Relaxed structures from a DFT study of these cases:
- bis(ethylcyclopentadienyl)ruthenium adsorbed on a full inhibitor layer of bis(dimethylamino)dimethylsilane (bound by SiMe2(NMe2)2 + H* → SiC4H12N* + C2H7N; 2.0 per nm²) on amorphous TiO2 with 4.1 OH per nm²
- the reaction O-[C4H12NSi]* + Ru(EtCp)2 → O-Ru(EtCp)* + [C4H12NSi]EtCp* (Ru(EtCp)2 = bis(ethylcyclopentadienyl)ruthenium) at a full inhibitor layer of bis(dimethylamino)dimethylsilane (bound by SiMe2(NMe2)2 + H* → SiC4H12N* + C2H7N; 2.0 per nm²) on amorphous TiO2 with 4.1 OH per nm²
- the reaction O-H* + Ru(EtCp)2 → O-Ru(EtCp)* + EtCpH (Ru(EtCp)2 = bis(ethylcyclopentadienyl)ruthenium) at a full inhibitor layer of bis(dimethylamino)dimethylsilane (bound by SiMe2(NMe2)2 + H* → SiC4H12N* + C2H7N; 2.0 per nm²) on amorphous TiO2 with 4.1 OH per nm²
- bis(ethylcyclopentadienyl)ruthenium adsorbed on a full inhibitor layer of bis(dimethylamino)dimethylsilane (bound by SiMe2(NMe2)2 + H* → SiC4H12N* + C2H7N; 2.0 per nm²), less one molecule per cell, on amorphous TiO2 with 4.1 OH per nm²
- the reaction O-H* + Ru(EtCp)2 → O-Ru(EtCp)* + EtCpH (Ru(EtCp)2 = bis(ethylcyclopentadienyl)ruthenium) at a full inhibitor layer of bis(dimethylamino)dimethylsilane (bound by SiMe2(NMe2)2 + H* → SiC4H12N* + C2H7N; 2.0 per nm²), less one molecule per cell, on amorphous TiO2 with 4.1 OH per nm²
- the reaction O-[C4H12NSi]* + Ru(EtCp)2 → O-Ru(EtCp)* + [C4H12NSi]EtCp* (Ru(EtCp)2 = bis(ethylcyclopentadienyl)ruthenium) at a full inhibitor layer of bis(dimethylamino)dimethylsilane (bound by SiMe2(NMe2)2 + H* → SiC4H12N* + C2H7N; 2.0 per nm²), less one molecule per cell, on amorphous TiO2 with 4.1 OH per nm²

They can include metastable forms and reference structures, such as a clean host or a free molecule. Learned potentials proposed many of the starting structures, and made any amorphous part.

A slab (C26H57N3O75RuSi3Ti36), relaxed in r2SCAN+rVV10 with the first 47 atoms held:
201
Lattice="13 0 0 -6.5 11.2583 0 0 0 32.5" pbc="T T F"
O 7.145 3.862 6
O -3.152 5.491 6.403
O 4.19 3.112 6.476
O 3.922 0.177 6.751
Ti 8.773 4.061 6.781
O -2.293 8.465 6.923
O 9.6 2.466 7.042
Ti 5.65 3.967 7.07
Ti -2.344 6.75 7.476
Ti 3.905 1.723 7.724
O 5.365 5.664 7.66
Ti -2.189 10.043 7.885
O -0.652 6.258 7.987
Ti 9.406 1.253 8.396
O 8.118 4.448 8.43
O 4.618 8.38 8.356
O 4.009 11.092 8.418
O 5.609 2.754 8.466
O 7.615 0.843 8.588
O 2.293 1.978 8.579
O -0.467 9.516 8.633
O -3.709 9.711 8.83
Ti 5.281 6.845 9.042
O 4.681 0.531 9.054
O -3.212 6.684 9.059
O 7.301 7.459 9.077
O 1.489 4.777 9.332
O 6.505 10.214 9.358
Ti 4.756 9.804 9.48
Ti 6.247 1.338 9.596
Ti 8.244 5.801 9.605
Ti 0.101 5.889 9.558
Ti -5.105 9.102 9.731
O 9.809 2.031 9.945
O 3.756 6.204 9.909
Ti 1.299 1.832 10.098
Ti 0.307 9.35 10.187
O 2.165 9.78 10.227
O -0.526 1.768 10.281
O 6.402 5.481 10.282
O 0.693 7.411 10.531
Ti 2.87 4.807 10.566
O -1.097 5.112 10.661
O 4.293 3.589 10.766
O 5.373 8.192 10.752
O -0.17 11.157 10.923
O 1.778 0.325 10.963
O 6.78 2.587 11.06
Ti 10.99 1.413 11.192
O 8.903 5.032 11.152
O 1.802 3.09 11.33
O -1.351 8.969 11.341
O 4.392 10.721 11.257
O -4.438 8.729 11.423
Ti 5.801 4.27 11.453
Ti -2.451 4.936 11.829
Ti 2.676 10.135 11.954
O 10.696 3.043 12.15
O 1.954 5.511 12.109
O 8.77 0.71 12.152
Ti 1.509 7.304 12.307
Ti -2.885 8.557 12.282
O 4.681 5.607 12.391
Ti 5.08 7.518 12.366
O 3.134 8.115 12.373
O 0.956 9.334 12.435
O -2.449 6.758 12.494
Ti 2.177 0.082 12.726
Ti 7.435 1.831 12.653
Ti -0.732 10.363 12.7
O -2.7 10.524 12.775
O 6.811 6.976 12.974
O 11.95 1.183 13.082
Ti 1.888 3.416 13.199
O 6.331 3.899 13.31
O 6.223 0.767 13.445
O 2.226 1.661 13.534
O 5.484 8.965 13.504
O -5.569 10.345 13.598
O -2.165 4.76 13.783
Ti -1.446 2.989 13.865
H 0.196 5.964 13.942
O 0.474 6.891 13.87
O 0.285 3.63 13.975
O -3.763 8.203 14.007
Ti 7.322 8.347 13.995
O 3.553 10.513 13.983
Ti 5.489 10.829 13.969
O 8.371 2.596 14.099
O 3.233 4.06 14.247
Ti 4.782 4.965 14.223
O -0.964 9.303 14.193
Ti -2.954 6.441 14.383
O 4.4 6.668 14.777
H 7.117 0.326 14.899
Ti 7.487 4.145 15.027
O 8.508 5.611 14.969
O 10.776 2.412 15.361
O 1.528 8.809 15.355
O 7.897 0.3 15.485
O -1.757 6.955 15.527
Ti -0.256 8.185 15.457
H -2.951 10.609 15.494
Ti 2.761 10.045 15.574
H 3.415 1.768 15.668
O 5.88 4.612 15.689
O 6.817 8.028 15.697
O 5.917 11.198 15.662
Ti 9.05 1.858 15.758
H 2.285 5.932 16.107
H 0.23 4.675 16.167
Ti 5.106 7.592 16.209
H 1.994 2.521 16.375
O 4.092 9.059 16.383
C 2.723 1.722 16.514
O 8.208 3.204 16.508
H -4.005 9.613 16.496
C -3.489 10.574 16.45
N 2.073 0.421 16.569
O 9.799 0.338 16.819
H 10.763 0.333 16.896
H 5.567 0.738 16.901
Si 0.437 0.217 16.979
H -0.329 2.579 17.031
C -0.088 5.212 17.065
H -1.173 5.27 17.064
C 1.981 6.383 17.056
N 0.522 6.546 17.079
H 2.475 7.345 17.148
O -0.589 8.901 17.123
H -2.739 10.6 17.249
H 3.291 1.92 17.433
C 6.036 1.148 17.782
C -0.199 1.783 17.761
O 5.051 6.816 17.831
H 7.192 9.138 17.842
H 5.221 3.223 17.874
H 0.24 4.631 17.935
H 2.322 5.733 17.87
H 8.247 6.389 17.864
H 7.095 5.052 17.965
H 11.833 1.627 18.244
Si -0.16 7.745 18.212
C 6.71 10.063 18.162
C 5.837 2.454 18.315
H 5.646 9.856 18.299
H -2.455 6.861 18.432
H 0.493 2.129 18.534
H 0.829 10.726 18.456
C 6.97 0.47 18.617
C 7.766 5.676 18.553
H 1.991 8.794 18.898
H 8.546 5.021 18.962
C -1.621 7.046 19.11
H -5.871 10.345 19.132
H 2.345 0.868 19.212
H 9.996 0.576 19.411
Si 5.357 6.628 19.448
C 1.136 8.337 19.402
C 6.647 2.578 19.485
H 4.371 4.305 19.457
H -2.875 9.788 19.481
H -1.373 6.106 19.61
N 7.044 6.351 19.616
C 7.351 1.348 19.683
Ru 5.206 0.975 19.794
H 9.934 2.279 19.864
H -1.96 7.745 19.879
H -4.574 7.93 19.941
C 3.054 0.63 19.989
C 4.283 5.221 20.04
H 3.232 5.526 20.03
H 1.511 7.505 20.004
H 6.722 3.455 20.114
H 3.894 8.491 20.123
H 0.707 9.08 20.078
C -2.76 10.644 20.129
C 9.793 1.261 20.236
H 5.577 8.942 20.395
C 7.909 7.121 20.481
C 4.866 8.12 20.457
C 8.364 1.064 20.745
H 8.683 6.478 20.919
H 10.527 1.079 21.024
C 3.493 1.496 21.036
H 8.244 0.035 21.1
H 4.542 4.976 21.074
H 3.166 2.513 21.2
H 7.349 7.571 21.3
C -1.902 10.744 21.268
H 4.758 7.843 21.509
H 8.176 1.717 21.603
H -1.254 9.968 21.651
C 4.456 0.795 21.832
H 5.284 2.377 22.976
C 5.111 1.302 23.076
H 6.094 0.835 23.182
H 3.289 1.501 24.24
C 4.268 1.027 24.323
H -2.394 11.213 24.453
H 4.756 1.409 25.221

A slab (C26H57N3O75RuSi3Ti36), relaxed in r2SCAN+rVV10 with the first 47 atoms held:
201
Lattice="13 0 0 -6.5 11.2583 0 0 0 32.5" pbc="T T F"
O 7.145 3.862 6
O -3.152 5.491 6.403
O 4.19 3.112 6.476
O 3.922 0.177 6.751
Ti 8.773 4.061 6.781
O -2.293 8.465 6.923
O 9.6 2.466 7.042
Ti 5.65 3.967 7.07
Ti -2.344 6.75 7.476
Ti 3.905 1.723 7.724
O 5.365 5.664 7.66
Ti -2.189 10.043 7.885
O -0.652 6.258 7.987
Ti 9.406 1.253 8.396
O 8.118 4.448 8.43
O 4.618 8.38 8.356
O 4.009 11.092 8.418
O 5.609 2.754 8.466
O 7.615 0.843 8.588
O 2.293 1.978 8.579
O -0.467 9.516 8.633
O -3.709 9.711 8.83
Ti 5.281 6.845 9.042
O 4.681 0.531 9.054
O -3.212 6.684 9.059
O 7.301 7.459 9.077
O 1.489 4.777 9.332
O 6.505 10.214 9.358
Ti 4.756 9.804 9.48
Ti 6.247 1.338 9.596
Ti 8.244 5.801 9.605
Ti 0.101 5.889 9.558
Ti -5.105 9.102 9.731
O 9.809 2.031 9.945
O 3.756 6.204 9.909
Ti 1.299 1.832 10.098
Ti 0.307 9.35 10.187
O 2.165 9.78 10.227
O -0.526 1.768 10.281
O 6.402 5.481 10.282
O 0.693 7.411 10.531
Ti 2.87 4.807 10.566
O -1.097 5.112 10.661
O 4.293 3.589 10.766
O 5.373 8.192 10.752
O -0.17 11.157 10.923
O 1.778 0.325 10.963
O 6.781 2.578 11.066
Ti 10.988 1.421 11.197
O 8.897 5.031 11.154
O 1.808 3.085 11.334
O -1.364 8.975 11.316
O 4.393 10.723 11.269
Ti 5.806 4.261 11.445
O -4.406 8.732 11.412
Ti -2.457 4.943 11.83
Ti 2.67 10.136 11.952
O 8.768 0.716 12.15
O 10.692 3.05 12.148
O 1.957 5.512 12.107
Ti 1.506 7.304 12.307
Ti -2.867 8.572 12.305
O 4.689 5.597 12.379
Ti 5.077 7.514 12.368
O 3.127 8.121 12.364
O 0.948 9.336 12.429
O -2.459 6.764 12.503
Ti 2.16 0.091 12.724
Ti 7.44 1.833 12.668
Ti -0.739 10.375 12.675
O -2.703 10.569 12.753
O 6.81 7 12.981
O 11.923 1.199 13.1
Ti 1.855 3.42 13.198
O 6.33 3.883 13.311
O 6.244 0.749 13.462
O 5.445 8.96 13.523
O -5.599 10.336 13.55
O 2.129 1.662 13.571
O -2.23 4.75 13.785
Ti -1.472 2.999 13.882
O 0.245 3.689 13.947
H 0.216 5.94 13.944
O 0.482 6.872 13.872
O -3.792 8.21 14.024
Ti 7.3 8.365 14.025
O 3.517 10.534 14.006
Ti 5.458 10.822 13.957
O 8.376 2.588 14.123
O -1.053 9.218 14.091
O 3.219 4.029 14.244
Ti 4.758 4.948 14.203
Ti -2.992 6.441 14.382
O 4.345 6.663 14.709
H 7.088 0.353 14.976
Ti 7.461 4.143 15.035
O 8.48 5.605 15.002
O 1.47 8.853 15.321
O 10.775 2.43 15.401
Ti -0.297 8.19 15.405
H -2.77 10.642 15.404
O -1.777 6.931 15.512
O 7.855 0.329 15.579
Ti 2.727 10.059 15.596
O 5.933 11.124 15.646
H 2.948 0.947 15.71
O 5.856 4.636 15.673
O 6.751 8.011 15.707
Ti 9.046 1.869 15.791
H 1.145 2.331 16.164
H 0.206 4.751 16.204
H 2.264 6.005 16.168
Ti 5.035 7.565 16.158
C -3.276 11.253 16.16
O 4.022 9.035 16.399
O 8.14 3.184 16.538
H -3.494 8.676 16.673
N -4.442 10.556 16.684
O 9.784 0.344 16.846
Si 0.539 0.046 16.911
H 3.955 0.187 16.958
H 10.739 0.333 16.992
O -0.693 8.962 17.024
C 0.739 1.883 17.074
C -0.124 5.298 17.092
H -1.207 5.36 17.068
C 1.942 6.465 17.107
N 0.486 6.633 17.102
H 2.443 7.422 17.212
H -0.232 2.347 17.267
C -4.059 9.324 17.351
O 4.989 6.684 17.713
H -4.933 8.773 17.689
H 1.409 2.132 17.902
H 2.258 5.814 17.931
H 0.19 4.721 17.969
H 5.789 3.606 18.101
H 4.059 3.889 18.145
H 8.222 6.397 18.105
Si -0.219 7.88 18.169
H -3.41 9.535 18.214
H 5.952 9.501 18.262
H 7.73 4.718 18.37
H -2.461 6.903 18.436
C 6.216 10.55 18.402
C 4.985 4.018 18.713
H -2.335 4.299 18.671
H 1.923 9.002 18.728
H 5.304 11.085 18.676
C 7.957 5.656 18.876
H 8.801 2.388 18.962
Si 5.244 5.816 19.1
C -1.662 7.206 19.115
C 10.777 3.397 19.251
C 1.054 8.639 19.281
H -6.108 10.62 19.26
C 9.787 2.379 19.404
H 8.836 5.486 19.508
H 4.91 3.429 19.63
N 6.836 6.09 19.695
H -1.391 6.344 19.732
H 3.176 10.682 19.657
H -2.068 7.976 19.776
H 7.458 8.125 19.803
H 0.611 9.497 19.795
C -1.072 3.006 20.002
H 1.409 7.939 20.04
H -0.149 3.559 20.094
C 10.318 1.347 20.241
H 3.028 6.039 20.154
C 4.026 6.423 20.376
H 3.963 7.513 20.394
C 7.158 7.288 20.45
C 9.637 0.053 20.555
C 11.645 1.745 20.613
H 8.575 0.244 20.733
H 7.048 2.164 20.891
H 6.306 7.612 21.05
H 7.993 7.091 21.134
H -0.682 1.185 21.243
Ru 10.238 3.223 21.361
H 4.297 6.078 21.377
H 4.767 10.245 21.51
H 7.794 4.794 21.569
C 3.741 10.553 21.727
C 6.554 2.268 21.859
H 6.036 3.23 21.857
H 3.166 9.651 21.944
H 5.8 1.484 21.951
H -2.867 6.082 21.957
C 8.62 4.443 22.172
C 9.862 5.122 22.369
H 3.761 11.174 22.626
C 8.668 3.199 22.882
H 8.004 1.191 23.045
C 7.566 2.193 22.995
C -2.314 4.305 23.202
C 9.951 3.122 23.515
H -1.313 4.538 23.532
H 7.048 2.344 23.951
H 10.299 2.303 24.128

A slab (C26H57N3O75RuSi3Ti36), relaxed in r2SCAN+rVV10 with the first 47 atoms held:
201
Lattice="13 0 0 -6.5 11.2583 0 0 0 32.5" pbc="T T F"
O 7.145 3.862 6
O -3.152 5.491 6.403
O 4.19 3.112 6.476
O 3.922 0.177 6.751
Ti 8.773 4.061 6.781
O -2.293 8.465 6.923
O 9.6 2.466 7.042
Ti 5.65 3.967 7.07
Ti -2.344 6.75 7.476
Ti 3.905 1.723 7.724
O 5.365 5.664 7.66
Ti -2.189 10.043 7.885
O -0.652 6.258 7.987
Ti 9.406 1.253 8.396
O 8.118 4.448 8.43
O 4.618 8.38 8.356
O 4.009 11.092 8.418
O 5.609 2.754 8.466
O 7.615 0.843 8.588
O 2.293 1.978 8.579
O -0.467 9.516 8.633
O -3.709 9.711 8.83
Ti 5.281 6.845 9.042
O 4.681 0.531 9.054
O -3.212 6.684 9.059
O 7.301 7.459 9.077
O 1.489 4.777 9.332
O 6.505 10.214 9.358
Ti 4.756 9.804 9.48
Ti 6.247 1.338 9.596
Ti 8.244 5.801 9.605
Ti 0.101 5.889 9.558
Ti -5.105 9.102 9.731
O 9.809 2.031 9.945
O 3.756 6.204 9.909
Ti 1.299 1.832 10.098
Ti 0.307 9.35 10.187
O 2.165 9.78 10.227
O -0.526 1.768 10.281
O 6.402 5.481 10.282
O 0.693 7.411 10.531
Ti 2.87 4.807 10.566
O -1.097 5.112 10.661
O 4.293 3.589 10.766
O 5.373 8.192 10.752
O -0.17 11.157 10.923
O 1.778 0.325 10.963
O 6.78 2.578 11.067
Ti 10.989 1.42 11.197
O 8.896 5.031 11.153
O 1.807 3.086 11.333
O -1.366 8.977 11.31
O 4.393 10.723 11.269
Ti 5.805 4.262 11.445
O -4.403 8.734 11.412
Ti -2.458 4.943 11.829
Ti 2.671 10.133 11.952
O 8.769 0.716 12.149
O 10.692 3.05 12.147
O 1.956 5.512 12.107
Ti 1.505 7.303 12.307
Ti -2.864 8.573 12.306
O 4.688 5.598 12.378
Ti 5.077 7.514 12.369
O 3.126 8.122 12.364
O 0.947 9.337 12.429
O -2.46 6.764 12.503
Ti 2.159 0.092 12.724
Ti 7.443 1.831 12.667
Ti -0.739 10.377 12.672
O -2.702 10.573 12.749
O 6.809 7.001 12.979
O 11.922 1.199 13.1
Ti 1.853 3.421 13.198
O 6.328 3.886 13.312
O 6.245 0.747 13.462
O 5.443 8.961 13.524
O -5.6 10.337 13.55
O 2.127 1.663 13.571
O -2.234 4.749 13.785
Ti -1.472 3 13.881
O 0.243 3.693 13.947
H 0.219 5.938 13.945
O 0.483 6.871 13.873
O -3.793 8.21 14.024
Ti 7.301 8.367 14.022
O 3.515 10.536 14.005
Ti 5.457 10.823 13.959
O 8.374 2.588 14.122
O -1.062 9.21 14.081
O 3.218 4.029 14.244
Ti 4.758 4.947 14.204
Ti -2.995 6.44 14.382
O 4.347 6.663 14.708
H 7.086 0.356 14.976
Ti 7.459 4.142 15.036
O 8.475 5.605 15.001
O 1.463 8.856 15.323
O 10.776 2.43 15.4
Ti -0.304 8.19 15.4
H -2.78 10.642 15.396
O -1.778 6.926 15.511
O 7.853 0.331 15.579
Ti 2.722 10.06 15.594
O 5.933 11.129 15.645
H 2.953 0.952 15.715
O 5.853 4.631 15.676
O 6.754 8.016 15.705
Ti 9.047 1.869 15.789
H 1.152 2.342 16.164
H 0.183 4.76 16.226
H 2.257 6.002 16.176
Ti 5.037 7.572 16.153
C -3.276 11.254 16.158
O 4.021 9.039 16.395
O 8.142 3.183 16.539
H -3.509 8.677 16.674
N -4.443 10.565 16.688
O 9.781 0.343 16.847
Si 0.539 0.057 16.911
H 3.963 0.177 16.951
H 10.735 0.329 16.997
O -0.709 8.97 17.014
C 0.739 1.895 17.071
C -0.134 5.315 17.113
H -1.217 5.384 17.099
C 1.939 6.471 17.112
N 0.484 6.647 17.11
H 2.445 7.426 17.208
H -0.232 2.359 17.258
C -4.068 9.33 17.354
O 4.997 6.694 17.71
H -4.944 8.785 17.694
H 1.404 2.142 17.903
H 2.253 5.825 17.94
H 0.184 4.742 17.992
H 5.769 3.616 18.116
H 8.244 6.387 18.095
H 4.043 3.92 18.168
Si -0.213 7.907 18.167
H -3.414 9.535 18.214
H 5.922 9.529 18.264
H 7.724 4.716 18.357
C 6.212 10.572 18.405
H -2.45 6.928 18.489
C 4.973 4.041 18.73
H -2.313 4.278 18.7
H 1.916 9.078 18.666
H 5.316 11.129 18.685
C 7.967 5.649 18.865
H 8.833 2.353 18.985
Si 5.255 5.839 19.104
C -1.636 7.237 19.147
C 1.073 8.694 19.245
C 10.8 3.378 19.284
H -6.106 10.625 19.259
C 9.816 2.353 19.434
H 8.843 5.463 19.496
H 4.896 3.457 19.65
N 6.853 6.1 19.687
H 3.257 10.636 19.734
H -1.348 6.379 19.762
H -2.028 8.01 19.813
H 7.499 8.128 19.793
H 0.625 9.541 19.771
H 1.467 8.003 19.993
C -1.053 3.001 20.051
H -0.138 3.566 20.154
H 3.047 6.104 20.165
C 10.346 1.33 20.286
C 4.052 6.472 20.382
C 7.193 7.294 20.441
H 4.008 7.564 20.391
C 9.67 0.035 20.608
H 8.598 0.218 20.733
C 11.667 1.742 20.669
H 7.059 2.153 20.866
H 6.349 7.625 21.047
H 8.03 7.086 21.119
H -0.665 1.196 21.317
Ru 10.242 3.213 21.384
H 4.32 6.131 21.385
H 7.805 4.792 21.54
H 4.77 10.283 21.671
C 6.549 2.27 21.824
H 6.039 3.235 21.806
C 3.73 10.579 21.83
H 5.789 1.492 21.911
H -2.852 6.07 21.953
H 3.159 9.675 22.047
C 8.62 4.441 22.159
C 9.863 5.115 22.371
H 3.698 11.228 22.708
C 8.65 3.2 22.877
H 7.974 1.196 23.043
C 7.541 2.199 22.978
C -2.329 4.298 23.221
C 9.924 3.119 23.529
H -1.329 4.524 23.559
H 7.007 2.36 23.924
H 10.261 2.299 24.147

A slab (C12H39N3O75Si3Ti36), relaxed in r2SCAN+rVV10 with the first 47 atoms held:
168
Lattice="13 0 0 -6.5 11.2583 0 0 0 30" pbc="T T F"
O 7.145 3.862 6
O -3.152 5.491 6.403
O 4.19 3.112 6.476
O 3.922 0.177 6.751
Ti 8.773 4.061 6.781
O -2.293 8.465 6.923
O 9.6 2.466 7.042
Ti 5.65 3.967 7.07
Ti -2.344 6.75 7.475
Ti 3.905 1.723 7.724
O 5.365 5.664 7.66
Ti -2.189 10.043 7.885
O -0.652 6.258 7.987
Ti 9.406 1.253 8.396
O 8.118 4.448 8.43
O 4.618 8.38 8.356
O 4.009 11.092 8.418
O 5.609 2.754 8.466
O 7.615 0.843 8.588
O 2.293 1.978 8.579
O -0.467 9.516 8.633
O -3.709 9.711 8.83
Ti 5.281 6.845 9.042
O 4.681 0.531 9.054
O -3.212 6.684 9.059
O 7.301 7.459 9.077
O 1.489 4.777 9.332
O 6.505 10.214 9.357
Ti 4.756 9.804 9.48
Ti 6.247 1.338 9.596
Ti 8.244 5.801 9.605
Ti 0.101 5.889 9.558
Ti -5.105 9.102 9.731
O 9.809 2.031 9.945
O 3.756 6.204 9.909
Ti 1.299 1.832 10.098
Ti 0.307 9.35 10.187
O 2.165 9.78 10.227
O -0.526 1.768 10.281
O 6.402 5.481 10.282
O 0.693 7.411 10.531
Ti 2.87 4.807 10.566
O -1.097 5.112 10.661
O 4.293 3.589 10.766
O 5.373 8.192 10.752
O -0.17 11.157 10.923
O 1.778 0.325 10.963
O 6.78 2.579 11.062
Ti 10.989 1.42 11.196
O 8.898 5.03 11.153
O 1.805 3.087 11.333
O -1.365 8.976 11.317
O 4.393 10.724 11.268
Ti 5.805 4.262 11.445
O -4.412 8.732 11.416
Ti -2.456 4.942 11.83
Ti 2.671 10.134 11.951
O 8.767 0.712 12.147
O 10.697 3.05 12.148
O 1.955 5.508 12.109
Ti 1.505 7.304 12.31
Ti -2.87 8.571 12.302
O 4.691 5.598 12.383
Ti 5.078 7.515 12.368
O 3.127 8.119 12.368
O 0.948 9.335 12.429
O -2.458 6.764 12.504
Ti 2.163 0.099 12.725
Ti 7.436 1.827 12.66
Ti -0.74 10.374 12.676
O -2.703 10.566 12.753
O 6.812 7.003 12.975
O 11.929 1.197 13.1
Ti 1.856 3.432 13.198
O 6.335 3.882 13.307
O 6.239 0.749 13.46
O 5.451 8.969 13.515
O 2.137 1.671 13.567
O -5.593 10.347 13.561
O -2.22 4.753 13.784
Ti -1.465 3.001 13.881
H 0.215 5.941 13.946
O 0.484 6.872 13.876
O 0.25 3.694 13.959
O -3.782 8.211 14.026
Ti 7.309 8.372 14.01
O 3.521 10.535 14.008
Ti 5.461 10.827 13.964
O 8.379 2.583 14.109
O -1.044 9.224 14.1
O 3.221 4.033 14.245
Ti 4.763 4.949 14.208
Ti -2.983 6.44 14.386
O 4.358 6.659 14.723
H 7.08 0.339 14.981
Ti 7.468 4.137 15.024
O 8.486 5.602 14.994
O 1.48 8.834 15.325
O 10.778 2.429 15.394
Ti -0.302 8.194 15.415
H -2.816 10.561 15.417
O -1.765 6.93 15.518
O 7.854 0.316 15.575
Ti 2.727 10.051 15.594
H 2.957 0.898 15.695
O 5.865 4.622 15.672
O 6.77 8.029 15.694
O 5.928 11.144 15.657
Ti 9.046 1.858 15.77
H 1.205 2.348 16.132
H 2.132 5.803 16.204
Ti 5.061 7.576 16.158
C -3.289 11.208 16.165
H -0.073 4.802 16.414
O 4.033 9.036 16.396
O 8.151 3.173 16.523
H -3.586 8.65 16.733
N -4.467 10.563 16.727
O 9.802 0.346 16.832
Si 0.531 0.089 16.921
H 3.963 0.139 16.944
H 10.764 0.314 16.914
C 0.768 1.928 17.04
H 2.488 7.315 17.048
O -0.67 9.021 17.014
C 1.92 6.392 17.102
H -0.197 2.417 17.192
N 0.485 6.681 17.181
C -0.244 5.412 17.306
H -1.313 5.577 17.402
C -4.122 9.328 17.407
O 5.075 6.715 17.721
H -5.012 8.812 17.758
H 1.424 2.182 17.877
H 2.262 5.82 17.974
H 7.862 4.87 18.124
H 8.608 6.469 18.069
H 5.936 3.674 18.156
H 0.116 4.844 18.174
Si -0.058 8.05 18.192
H -3.458 9.526 18.261
H 5.823 9.648 18.313
H 4.216 3.956 18.357
H 2.197 9.12 18.413
C 6.183 10.671 18.441
H 11.821 0.02 18.73
C 8.197 5.7 18.742
C 5.192 4.11 18.825
H -2.28 7.199 18.855
Si 5.484 5.921 19.119
C 1.363 8.859 19.069
H -6.118 10.682 19.281
H 9.018 5.333 19.373
C -1.384 7.534 19.38
H 1.013 9.781 19.54
N 7.115 6.21 19.562
H 5.212 3.558 19.768
H 7.969 8.119 19.943
H 1.761 8.213 19.856
H -1.051 6.73 20.04
H -1.668 8.384 20.007
H 3.338 6.272 20.249
C 4.364 6.587 20.453
C 7.548 7.25 20.47
H 4.369 7.679 20.483
H 8.331 6.87 21.139
H 6.721 7.599 21.087
H 4.635 6.212 21.442
